Relaxed surfaces of RbKSnCaO4 (I-4)

Miller indices refer to the conventional cell with roughly a = 6.0 Å, c = 8.8 Å. A slab's termination, or an adsorbate's site, needn't be the most stable one. Unless it was free, the lattice is the bulk crystal's, which may come from another functional.

A (100) slab (3 Ca, 3 K, 12 O, 3 Rb and 3 Sn atoms), relaxed in RPBE with the first 10 atoms held:
24
Lattice="6.1971 0 0 0 9.0493 0 0 0 24.8531" pbc="T T F"
O 5.267 3.412 10.706
O 4.029 7.936 11.049
O 1.721 1.113 11.496
Sn 3.099 0 12.427
Ca 0 2.262 12.427
Rb 3.099 4.525 12.427
K 0 6.787 12.427
O 4.477 1.113 13.357
O 2.168 7.936 13.805
O 0.93 3.412 14.147
K 3.186 3.415 7.619
O 0.65 3.135 7.951
O 4.619 5.514 8.418
Sn 6.132 4.461 9.231
Rb 6.193 0.755 9.323
Ca 3.168 6.704 9.473
O 1.302 5.722 10.015
O 4.895 5.722 14.838
Ca 3.029 6.704 15.38
Rb 0.004 0.755 15.53
Sn 0.065 4.461 15.622
O 1.578 5.514 16.435
O 5.547 3.135 16.902
K 3.011 3.415 17.234

A (100) slab with H added as an adsorbate (3 Ca, 1 H, 3 K, 12 O, 3 Rb and 3 Sn atoms, net moment 0.6 μB), relaxed in RPBE with the first 15 atoms held:
25
Lattice="6.1971 0 0 0 9.0493 0 0 0 24.8531" pbc="T T F"
K 3.186 3.415 6.369
O 0.65 3.135 6.701
O 4.619 5.514 7.168
Sn 6.132 4.461 7.981
Rb 6.193 0.755 8.073
Ca 3.168 6.704 8.223
O 1.302 5.722 8.765
O 5.267 3.412 9.456
O 4.029 7.936 9.799
O 1.721 1.113 10.246
Sn 3.099 0 11.177
Ca 0 2.262 11.177
Rb 3.099 4.525 11.177
K 0 6.787 11.177
O 4.477 1.113 12.107
O 0.564 4.061 12.44
O 2.198 7.847 12.543
O 5.072 6.334 13.996
Sn 0.092 4.78 14.203
Rb 6.075 0.069 14.294
H 4.813 2.76 14.313
Ca 2.984 6.868 14.348
O 5.236 3.179 15.091
O 1.71 5.254 15.239
K 2.887 3.305 16.491

A (100) slab with H added as an adsorbate (3 Ca, 1 H, 3 K, 12 O, 3 Rb and 3 Sn atoms, net moment 0.6 μB), relaxed in RPBE with the first 15 atoms held:
25
Lattice="6.1971 0 0 0 9.0493 0 0 0 24.8531" pbc="T T F"
K 3.186 3.415 6.369
O 0.65 3.135 6.701
O 4.619 5.514 7.168
Sn 6.132 4.461 7.981
Rb 6.193 0.755 8.073
Ca 3.168 6.704 8.223
O 1.302 5.722 8.765
O 5.267 3.412 9.456
O 4.029 7.936 9.799
O 1.721 1.113 10.246
Sn 3.099 0 11.177
Ca 0 2.262 11.177
Rb 3.099 4.525 11.177
K 0 6.787 11.177
O 4.477 1.113 12.107
O 2.207 7.832 12.516
O 0.85 3.659 12.808
O 4.199 4.995 13.757
K 3.09 2.462 14.189
Sn 6.057 4.537 14.288
Ca 2.778 6.631 14.267
Rb 6.11 8.989 14.673
O 0.794 6.093 15.048
O 5.837 2.861 15.554
H 5.793 3.157 16.48

A (100) slab (3 Ca, 3 K, 12 O, 3 Rb and 3 Sn atoms), relaxed in RPBE with the first 15 atoms held:
24
Lattice="6.1971 0 0 0 9.0493 0 0 0 24.8531" pbc="T T F"
K 3.186 3.415 6.369
O 0.65 3.135 6.701
O 4.619 5.514 7.168
Sn 6.132 4.461 7.981
Rb 6.193 0.755 8.073
Ca 3.168 6.704 8.223
O 1.302 5.722 8.765
O 5.267 3.412 9.456
O 4.029 7.936 9.799
O 1.721 1.113 10.246
Sn 3.099 0 11.177
Ca 0 2.262 11.177
Rb 3.099 4.525 11.177
K 0 6.787 11.177
O 4.477 1.113 12.107
O 2.144 7.908 12.53
O 0.78 3.786 12.65
O 4.905 5.898 13.853
Ca 2.935 6.69 14.161
Rb 6.046 0.561 14.296
Sn 0.058 4.498 14.373
O 1.599 5.422 15.28
O 5.587 3.026 15.516
K 3.098 3.444 16.103
